Relaxed crystal structures

InRhO3 (Pnma), relaxed in r2SCAN+rVV10:
{"group": "Pnma", "cell": {"a": 5.427, "b": 7.682, "c": 5.244}, "sites": [["In", "4c", 0.0654, 0.25, 0.4751], ["Rh", "4a", 0, 0, 0], ["O", "4c", 0.4311, 0.25, 0.6375], ["O", "8d", 0.1969, 0.5767, 0.6934]]}

MgRh2O4 (Fd-3m), relaxed in r2SCAN+rVV10:
{"group": "Fd-3m", "origin": 2, "cell": {"a": 8.525}, "sites": [["Mg", "8a", 0.125, 0.125, 0.125], ["Rh", "16d", 0.5, 0.5, 0.5], ["O", "32e", 0.2598, 0.2598, 0.2598]]}

NaRhO2 (R-3m), relaxed in r2SCAN+rVV10:
{"group": "R-3m", "cell": {"a": 3.108, "c": 15.208}, "sites": [["Na", "3a", 0, 0, 0], ["Rh", "3b", 0, 0, 0.5], ["O", "6c", 0, 0, 0.2342]]}

RhAsO4 (I41md), relaxed in r2SCAN+rVV10:
{"group": "I4_1md", "cell": {"a": 6.326, "c": 5.944}, "sites": [["Rh", "4a", 0, 0, 0], ["As", "4a", 0, 0, 0.4881], ["O", "8b", 0, 0.1878, 0.2618], ["O", "8b", 0, 0.1904, 0.7246]]}

RhBO3 (R-3c), relaxed in r2SCAN+rVV10:
{"group": "R-3c", "cell": {"a": 4.646, "c": 14.337}, "sites": [["Rh", "6b", 0, 0, 0], ["B", "6a", 0, 0, 0.25], ["O", "18e", 0.2952, 0, 0.25]]}

InRh(BO3)2 (R-3), relaxed in r2SCAN+rVV10:
{"group": "R-3", "cell": {"a": 4.74, "c": 14.933}, "sites": [["Rh", "3a", 0, 0, 0], ["In", "3b", 0, 0, 0.5], ["B", "6c", 0, 0, 0.2557], ["O", "18f", 0.2955, 0.0118, 0.2534]]}

Al3RhO6 (R3), relaxed in r2SCAN+rVV10:
{"group": "R3", "cell": {"a": 4.859, "c": 13.19}, "sites": [["Rh", "3a", 0, 0, 0.352], ["Al", "3a", 0, 0, 0.1524], ["Al", "3a", 0, 0, 0.6557], ["Al", "3a", 0, 0, 0.8563], ["O", "9b", 0.3156, -0.0072, 0.2521], ["O", "9b", 0.6933, -0.0237, 0.7574]]}

ZnRh2O4 (Fd-3m), relaxed in r2SCAN+rVV10:
{"group": "Fd-3m", "origin": 2, "cell": {"a": 8.495}, "sites": [["Zn", "8a", 0.125, 0.125, 0.125], ["Rh", "16d", 0.5, 0.5, 0.5], ["O", "32e", 0.2596, 0.2596, 0.2596]]}

Ga3RhO6 (R3), relaxed in r2SCAN+rVV10:
{"group": "R3", "cell": {"a": 5.029, "c": 13.478}, "sites": [["Rh", "3a", 0, 0, 0.351], ["Ga", "3a", 0, 0, 0.1453], ["Ga", "3a", 0, 0, 0.652], ["Ga", "3a", 0, 0, 0.8595], ["O", "9b", 0.308, -0.0038, 0.2539], ["O", "9b", 0.6979, -0.0077, 0.7565]]}

Al3RhO6 (R-3), relaxed in r2SCAN+rVV10:
{"group": "R-3", "cell": {"a": 4.844, "c": 26.615}, "sites": [["Rh", "6c", 0, 0, 0.3274], ["Al", "6c", 0, 0, 0.0773], ["Al", "6c", 0, 0, 0.1766], ["Al", "6c", 0, 0, 0.4288], ["O", "18f", 0.6949, 0.0009, 0.1264], ["O", "18f", 0.3102, 0.0122, 0.3799]]}

Al3RhO6 (Cm), relaxed in r2SCAN+rVV10:
{"group": "Cm", "cell": {"a": 11.973, "b": 2.981, "c": 5.691, "beta": 102.73}, "sites": [["Rh", "2a", 0.3413, 0, 0.6857], ["Al", "2a", 0.6575, 0, 0.3267], ["Al", "2a", 0.0946, 0, 0.818], ["Al", "2a", 0.9165, 0, 0.2206], ["O", "2a", 0.1599, 0, 0.1266], ["O", "2a", 0.8396, 0, 0.9198], ["O", "2a", 0.4965, 0, 0.2755], ["O", "2a", 0.5161, 0, 0.7727], ["O", "2a", 0.8227, 0, 0.4271], ["O", "2a", 0.168, 0, 0.5731]]}
